Relaxed crystal structures

Cs3TiTe3 (C2/m), relaxed in r2SCAN+rVV10:
{"group": "C2/m", "cell": {"a": 9.661, "b": 14.089, "c": 9.614, "beta": 107.54}, "sites": [["Cs", "4g", 0, 0.1599, 0], ["Cs", "4h", 0, 0.3011, 0.5], ["Cs", "4i", 0.3887, 0, 0.1301], ["Ti", "4i", 0.1343, 0, 0.6376], ["Te", "4i", 0.1452, 0, 0.3613], ["Te", "8j", 0.2292, 0.3485, 0.2228]]}

Li6V2O7 (P-1), relaxed in r2SCAN+rVV10:
{"group": "P-1", "cell": {"a": 4.994, "b": 4.998, "c": 5.687, "alpha": 87.43, "beta": 71.24, "gamma": 78.78}, "sites": [["Li", "2i", 0.2502, 0.5786, 0.4352], ["Li", "2i", 0.2693, 0.126, 0.16], ["Li", "2i", 0.2976, 0.1465, 0.6974], ["V", "2i", 0.2533, 0.6439, 0.9277], ["O", "1a", 0, 0, 0], ["O", "2i", 0.0018, 0.4946, 0.2291], ["O", "2i", 0.4705, 0.7568, 0.644], ["O", "2i", 0.4764, 0.7277, 0.1274]]}

NiTiF6 (R-3), relaxed in r2SCAN+rVV10:
{"group": "R-3", "cell": {"a": 4.945, "c": 13.447}, "sites": [["Ni", "3a", 0, 0, 0], ["Ti", "3b", 0, 0, 0.5], ["F", "18f", 0.0106, 0.375, 0.2474]]}

Gd7Ni2Te2 (Imm2), relaxed in r2SCAN+rVV10:
{"group": "Imm2", "cell": {"a": 3.886, "b": 15.779, "c": 9.657}, "sites": [["Gd", "2a", 0, 0, 0], ["Gd", "4d", 0, 0.1338, 0.4188], ["Gd", "4d", 0, 0.3157, 0.6194], ["Gd", "4d", 0, 0.349, 0.2616], ["Ni", "4d", 0, 0.2386, 0.9309], ["Te", "2a", 0, 0, 0.6686], ["Te", "2b", 0, 0.5, 0.7632]]}

Gd3MgO (Pm-3m), relaxed in r2SCAN+rVV10:
{"group": "Pm-3m", "cell": {"a": 4.869}, "sites": [["Gd", "3c", 0, 0.5, 0.5], ["Mg", "1a", 0, 0, 0], ["O", "1b", 0.5, 0.5, 0.5]]}

Li6V2O7 (C2/c), relaxed in r2SCAN+rVV10:
{"group": "C2/c", "cell": {"a": 9.88, "b": 5.597, "c": 9.481, "beta": 99.88}, "sites": [["V", "8f", 0.1816, 0.125, 0.3692], ["Li", "8f", 0.2955, 0.1231, 0.1139], ["Li", "8f", 0.4314, 0.3954, 0.3864], ["Li", "8f", 0.0661, 0.3559, 0.0993], ["O", "4e", 0, 0.1434, 0.25], ["O", "8f", 0.3657, 0.1326, 0.4997], ["O", "8f", 0.2485, 0.3689, 0.254], ["O", "8f", 0.1252, 0.8883, 0.4736]]}
